Relaxed surfaces of Zr4N3O (Pm-3m)

Miller indices refer to the conventional cell with roughly a = 4.6 Å. A slab's termination, or an adsorbate's site, needn't be the most stable one. Unless it was free, the lattice is the bulk crystal's, which may come from another functional.

A (100) slab (6 N, 2 O and 8 Zr atoms), relaxed in RPBE with the first 8 atoms held:
16
Lattice="4.6186 0 0 0 4.6186 0 0 0 21.9279" pbc="T T F"
N 0 0 6.154
O 2.309 2.309 6.161
Zr 2.309 0 6.4
Zr 0 2.309 6.4
Zr 0 0 8.559
N 2.309 0 8.559
N 0 2.309 8.559
Zr 2.309 2.309 8.559
N 0 0 10.886
Zr 2.309 0 10.869
Zr 0 2.309 10.869
O 2.309 2.309 10.85
Zr 0 0 13.066
Zr 2.309 2.309 13.087
N 2.309 0 13.263
N 0 2.309 13.263

A (100) slab (6 N, 2 O and 8 Zr atoms), relaxed in RPBE with the first 8 atoms held:
16
Lattice="4.6186 0 0 0 4.6186 0 0 0 21.9279" pbc="T T F"
N 2.309 0 6.164
N 0 2.309 6.164
Zr 2.309 2.309 6.335
Zr 0 0 6.369
N 0 0 8.559
Zr 2.309 0 8.559
Zr 0 2.309 8.559
O 2.309 2.309 8.559
Zr 0 0 10.836
N 2.309 0 10.86
N 0 2.309 10.86
Zr 2.309 2.309 10.958
Zr 2.309 0 13.036
Zr 0 2.309 13.036
N 0 0 13.274
O 2.309 2.309 13.306

A (100) slab with H added as an adsorbate (1 H, 12 N, 4 O and 16 Zr atoms), relaxed in RPBE with the first 16 atoms held:
33
Lattice="4.6186 4.6186 0 -4.6186 4.6186 0 0 0 21.9279" pbc="T T F"
N 0 0 6.154
O -2.309 2.309 6.161
O 2.309 2.309 6.161
N 0 4.619 6.154
Zr 0 2.309 6.4
Zr -2.309 4.619 6.4
Zr 2.309 4.619 6.4
Zr 0 6.928 6.4
Zr 0 0 8.559
Zr -2.309 2.309 8.559
N 0 2.309 8.559
Zr 2.309 2.309 8.559
N -2.309 4.619 8.559
Zr 0 4.619 8.559
N 2.309 4.619 8.559
N 0 6.928 8.559
O -2.309 2.31 10.828
O 2.309 2.309 10.847
N 0 -0.001 10.904
Zr -0.005 2.309 10.857
Zr -2.309 4.614 10.857
N 0 4.618 10.904
Zr 2.309 4.623 10.858
Zr 0.005 6.927 10.857
Zr 0 0 13.085
Zr -2.309 2.31 13.056
Zr 0 4.618 13.085
N 0.018 2.309 13.22
N -2.309 4.637 13.219
N 2.309 4.602 13.22
N -0.018 6.928 13.22
Zr 2.309 2.311 13.429
H -2.309 6.926 15.325

A (100) slab with H added as an adsorbate (1 H, 12 N, 4 O and 16 Zr atoms), relaxed in RPBE with the first 16 atoms held:
33
Lattice="4.6186 4.6186 0 -4.6186 4.6186 0 0 0 21.9279" pbc="T T F"
N 0 2.309 6.164
N -2.309 4.619 6.164
N 2.309 4.619 6.164
N 0 6.928 6.164
Zr -2.309 2.309 6.335
Zr 2.309 2.309 6.335
Zr 0 0 6.369
Zr 0 4.619 6.369
N 0 0 8.559
O -2.309 2.309 8.559
Zr 0 2.309 8.559
O 2.309 2.309 8.559
Zr -2.309 4.619 8.559
N 0 4.619 8.559
Zr 2.309 4.619 8.559
Zr 0 6.928 8.559
Zr 0 0.03 10.834
Zr 0 4.588 10.834
Zr -2.286 2.309 10.944
N 0 2.309 10.862
Zr 2.286 2.309 10.944
N -2.309 4.619 10.88
N 2.309 4.619 10.88
N 0 6.928 10.879
Zr 0 6.928 13.029
Zr -2.309 4.618 13.058
Zr 2.309 4.618 13.058
Zr 0 2.309 13.239
N 0 4.641 13.19
N 0 9.213 13.189
O -2.289 6.927 13.273
O 2.289 6.927 13.273
H 0 2.308 15.188
